Relaxed structures: C2/m Al2O3(100) on Fm-3m BaO(100)

2 cells of Al2O3(100) on 2 of BaO(100), with [010] along [001]; the film is strained by −1.7% and −5.0% in the plane and +3.4% along its normal. The learned potential PET-MAD placed the film on the substrate, for up to three pairs of terminations. DFT then relaxed up to 6 Å on each side of the interface, with the rest of the substrate held and the rest of the film rigid, and the same atoms of each slab alone.

The interface (32 Al, 14 Ba and 62 O atoms), relaxed in r2SCAN+rVV10:
108
Lattice="3.9007 3.9007 0 -3.9007 3.9007 0 0 0 56" pbc="T T F"
Ba -0.001 3.9 7.572
Ba 3.9 3.9 7.572
O -1.955 5.843 7.71
O 1.946 5.843 7.71
O -0.007 3.905 10.244
O 3.893 3.905 10.244
Ba -1.947 1.954 10.302
Ba 1.953 1.954 10.302
Ba 0 0 13.082
O -1.95 1.95 13.082
O 1.95 1.95 13.082
Ba 0 3.901 13.082
O 0 0 15.84
Ba -1.95 1.95 15.84
Ba 1.95 1.95 15.84
O 0 3.901 15.84
Ba 0 0 18.599
O -1.95 1.95 18.599
O 1.95 1.95 18.599
Ba 0 3.901 18.599
Ba -1.954 5.843 21.335
O -0.006 3.886 21.406
Ba 1.947 5.841 21.366
O -0.001 7.799 21.403
O -1.895 5.849 23.783
Ba -0.009 3.89 24.051
Ba -0.008 7.77 24.294
O 1.963 5.817 24.554
Al 1.957 5.823 26.419
O -1.831 3.809 26.646
O 0.071 5.71 26.648
O -0.055 2.031 26.67
O 1.849 3.935 26.671
Al 0.007 3.872 27.093
Al -2.91 4.844 27.629
Al -0.965 6.788 27.63
O -1.924 5.802 28.687
O 1.935 5.844 28.737
O 0.024 7.755 28.673
O -0.016 3.894 28.835
Al -0.996 2.863 29.811
Al 1.015 4.874 29.811
Al 1.915 1.963 30.601
Al 3.868 3.911 30.587
O 0.102 1.823 30.661
O 2.055 3.776 30.661
O -2.02 3.945 30.784
O -0.068 5.897 30.784
O -1.87 5.749 32.582
O 0.081 7.699 32.582
O -0.079 3.953 32.723
O 1.871 5.904 32.723
Al -1.898 3.822 32.766
Al 0.052 5.772 32.766
Al 0.984 2.883 33.584
Al 2.934 4.833 33.584
O 0.039 1.877 34.629
O 1.99 3.828 34.629
O -1.987 3.917 34.642
O -0.036 5.868 34.642
Al -0.983 4.864 35.688
Al 0.968 6.814 35.688
Al -0.052 1.973 36.504
O 0.081 3.792 36.548
Al 1.899 3.924 36.504
O 2.031 5.742 36.548
O 1.872 2 36.688
O 3.822 3.95 36.688
O 0.065 1.864 38.475
O 2.015 3.815 38.475
O -2.045 3.969 38.616
O -0.095 5.919 38.616
Al -1.914 5.788 38.659
Al 0.037 7.739 38.659
Al -0.982 2.899 39.477
Al 0.968 4.849 39.477
O 1.898 1.983 40.535
O 0.024 3.844 40.522
O 3.849 3.933 40.535
O 1.974 5.794 40.522
Al 0.952 0.979 41.581
Al 2.902 2.929 41.581
O -1.885 3.808 42.441
Al -0.067 3.939 42.397
O 0.065 5.758 42.441
Al 1.883 5.89 42.397
O -0.094 2.016 42.581
O 1.856 3.966 42.581
O 0.053 3.818 44.363
O 2.003 5.769 44.363
O 1.832 2.039 44.472
O 3.783 3.99 44.472
Al 0.019 1.902 44.57
Al 1.969 3.853 44.57
Al -1.002 4.872 45.313
Al 0.949 6.823 45.313
O -1.952 3.872 46.346
O -0.002 5.823 46.346
O -0.041 1.962 46.467
O 1.909 3.913 46.467
Al 0.945 2.926 47.544
Al 2.896 4.876 47.544
Al -1.973 3.893 48.171
Al -0.022 5.843 48.171
O -0.136 4.006 48.443
O -1.865 5.736 48.416
O 1.815 5.956 48.443
O 0.085 7.686 48.416

The strained slab of C2/m Al2O3(100) alone (32 Al and 48 O atoms), relaxed in r2SCAN+rVV10:
80
Lattice="3.9007 3.9007 0 -3.9007 3.9007 0 0 0 35.84" pbc="T T F"
O -0.097 2.021 7.078
O -1.83 3.754 7.051
O 1.854 3.971 7.078
O 0.121 5.704 7.051
Al 0.009 3.865 7.317
Al 1.96 5.815 7.317
Al -2.908 4.832 7.949
Al -0.958 6.783 7.949
O -1.921 5.795 9.024
O 0.03 7.745 9.024
O -0.01 3.885 9.142
O 1.941 5.835 9.142
Al -0.96 2.885 10.173
Al 0.99 4.836 10.173
Al 1.921 1.955 10.923
Al 3.871 3.905 10.923
O 0.109 1.817 11.007
O 2.059 3.767 11.007
O -2.014 3.939 11.126
O -0.064 5.89 11.126
O -1.866 5.744 12.92
O 0.084 7.694 12.92
Al -1.895 3.817 13.104
O -0.076 3.948 13.062
Al 0.055 5.767 13.104
O 1.874 5.899 13.062
Al 0.987 2.878 13.922
Al 2.937 4.829 13.922
O 0.042 1.872 14.967
O 1.993 3.823 14.967
O -1.983 3.912 14.98
O -0.033 5.863 14.98
Al -0.979 4.859 16.026
Al 0.971 6.809 16.026
Al -0.048 1.968 16.842
Al 1.902 3.919 16.842
O 0.084 3.787 16.886
O 2.035 5.737 16.886
O 1.875 1.995 17.026
O 3.825 3.945 17.026
O 0.068 1.859 18.813
O 2.018 3.81 18.813
O -2.042 3.964 18.954
Al -1.911 5.783 18.997
O -0.092 5.914 18.954
Al 0.04 7.734 18.997
Al -0.979 2.894 19.815
Al 0.971 4.844 19.815
O 1.901 1.978 20.873
O 0.027 3.839 20.86
O 3.852 3.928 20.873
O 1.977 5.789 20.86
Al 0.955 0.974 21.919
Al 2.905 2.924 21.919
Al -0.064 3.934 22.735
Al 1.886 5.885 22.735
O -1.882 3.803 22.779
O 0.068 5.753 22.779
O -0.091 2.011 22.919
O 1.859 3.961 22.919
O 0.056 3.813 24.701
O 2.006 5.764 24.701
O 1.835 2.034 24.81
O 3.786 3.985 24.81
Al 0.022 1.897 24.909
Al 1.972 3.848 24.909
Al -0.999 4.867 25.651
Al 0.952 6.818 25.651
O -1.949 3.867 26.684
O 0.002 5.818 26.684
O -0.038 1.957 26.805
O 1.912 3.908 26.805
Al 0.949 2.921 27.883
Al 2.899 4.871 27.883
Al -1.97 3.888 28.509
Al -0.019 5.838 28.509
O -0.133 4.001 28.781
O -1.862 5.731 28.754
O 1.818 5.951 28.781
O 0.088 7.681 28.754
